Relaxed surfaces of Mo3Sn (Pm-3n)

Miller indices refer to the conventional cell with roughly a = 5.1 Å. A slab's termination, or an adsorbate's site, needn't be the most stable one. Unless it was free, the lattice is the bulk crystal's, which may come from another functional.

A (110) slab with C added as an adsorbate (1 C, 12 Mo and 4 Sn atoms), relaxed in RPBE with the first 9 atoms held:
17
Lattice="5.1432 0 0 0 7.2736 0 0 0 21.8536" pbc="T T F"
Sn 2.572 0.016 5.963
Mo 0 6.475 7.007
Mo 2.572 4.599 7.065
Mo 1.337 1.765 7.952
Mo 3.806 1.765 7.952
Mo 0 4.539 8.512
Mo 2.572 6.326 8.735
Sn 2.572 3.611 9.667
Sn 0 7.248 9.687
Mo 5.132 2.658 10.619
Mo 2.53 0.976 10.731
Mo 4.009 5.368 11.44
Mo 1.424 5.542 11.512
Mo 2.677 2.881 12.333
C 2.991 7.007 12.312
Mo 4.825 0.815 12.367
Sn 0.133 3.577 13.375

A (110) slab with C added as an adsorbate (1 C, 12 Mo and 4 Sn atoms), relaxed in RPBE with the first 9 atoms held:
17
Lattice="5.1432 0 0 0 7.2736 0 0 0 21.8536" pbc="T T F"
Sn 2.572 0.016 5.963
Mo 0 6.475 7.007
Mo 2.572 4.599 7.065
Mo 1.337 1.765 7.952
Mo 3.806 1.765 7.952
Mo 0 4.539 8.512
Mo 2.572 6.326 8.735
Sn 2.572 3.611 9.667
Sn 0 7.248 9.687
Mo 0 2.665 10.643
Mo 2.572 0.968 10.784
Mo 1.261 5.445 11.475
Mo 3.882 5.445 11.475
Mo 0 0.897 12.325
Mo 2.572 2.956 12.349
C 2.572 6.911 12.278
Sn 0 3.614 13.421

A (110) slab with O added as an adsorbate (12 Mo, 1 O and 4 Sn atoms), relaxed in RPBE with the first 9 atoms held:
17
Lattice="5.1432 0 0 0 7.2736 0 0 0 21.8536" pbc="T T F"
Sn 2.572 0.016 5.963
Mo 0 6.475 7.007
Mo 2.572 4.599 7.065
Mo 1.337 1.765 7.952
Mo 3.806 1.765 7.952
Mo 0 4.539 8.512
Mo 2.572 6.326 8.735
Sn 2.572 3.611 9.667
Sn 0 7.248 9.687
Mo 5.133 2.76 10.611
Mo 2.622 0.962 10.84
Mo 3.856 5.338 11.533
Mo 1.279 5.423 11.494
Mo 4.734 0.835 12.268
Mo 2.584 3.078 12.34
O 0.057 6.28 12.888
Sn 5.142 3.348 13.529

A (110) slab with O added as an adsorbate (12 Mo, 1 O and 4 Sn atoms), relaxed in RPBE with the first 9 atoms held:
17
Lattice="5.1432 0 0 0 7.2736 0 0 0 21.8536" pbc="T T F"
Sn 2.572 0.016 5.963
Mo 0 6.475 7.007
Mo 2.572 4.599 7.065
Mo 1.337 1.765 7.952
Mo 3.806 1.765 7.952
Mo 0 4.539 8.512
Mo 2.572 6.326 8.735
Sn 2.572 3.611 9.667
Sn 0 7.248 9.687
Mo 2.584 0.907 10.708
Mo 0.006 2.692 10.681
Mo 1.381 5.53 11.315
Mo 3.937 5.378 11.418
Mo 4.749 0.905 12.387
Mo 2.722 2.769 12.401
Sn 0.325 3.963 13.424
O 3.711 1.736 13.788

A (110) slab with O added as an adsorbate (12 Mo, 1 O and 4 Sn atoms), relaxed in RPBE with the first 9 atoms held:
17
Lattice="5.1432 0 0 0 7.2736 0 0 0 21.8536" pbc="T T F"
Sn 2.572 0.016 5.963
Mo 0 6.475 7.007
Mo 2.572 4.599 7.065
Mo 1.337 1.765 7.952
Mo 3.806 1.765 7.952
Mo 0 4.539 8.512
Mo 2.572 6.326 8.735
Sn 2.572 3.611 9.667
Sn 0 7.248 9.687
Mo 5.142 2.688 10.616
Mo 2.572 0.878 10.937
Mo 1.211 5.393 11.405
Mo 3.934 5.392 11.404
Mo 5.14 0.997 12.316
Mo 2.572 2.929 12.341
O 2.573 6.65 12.365
Sn 0.001 3.651 13.428

A (110) slab with O added as an adsorbate (12 Mo, 1 O and 4 Sn atoms), relaxed in RPBE with the first 9 atoms held:
17
Lattice="5.1432 0 0 0 7.2736 0 0 0 21.8536" pbc="T T F"
Sn 2.572 0.016 5.963
Mo 0 6.475 7.007
Mo 2.572 4.599 7.065
Mo 1.337 1.765 7.952
Mo 3.806 1.765 7.952
Mo 0 4.539 8.512
Mo 2.572 6.326 8.735
Sn 2.572 3.611 9.667
Sn 0 7.248 9.687
Mo 0 2.677 10.619
Mo 2.572 0.902 10.774
Mo 1.26 5.437 11.369
Mo 3.883 5.437 11.37
Mo 2.572 2.845 12.322
Mo 0 0.675 12.463
Sn 0 3.741 13.346
O 5.142 0.654 14.178

A (110) slab (12 Mo and 4 Sn atoms), relaxed in RPBE with the first 9 atoms held:
16
Lattice="5.1432 0 0 0 7.2736 0 0 0 21.8536" pbc="T T F"
Sn 2.572 0.016 5.963
Mo 0 6.475 7.007
Mo 2.572 4.599 7.065
Mo 1.337 1.765 7.952
Mo 3.806 1.765 7.952
Mo 0 4.539 8.512
Mo 2.572 6.326 8.735
Sn 2.572 3.611 9.667
Sn 0 7.248 9.687
Mo 5.143 2.691 10.615
Mo 2.572 0.901 10.839
Mo 1.237 5.405 11.399
Mo 3.902 5.406 11.4
Mo 5.139 0.963 12.288
Mo 2.571 2.833 12.347
Sn 5.142 3.655 13.385
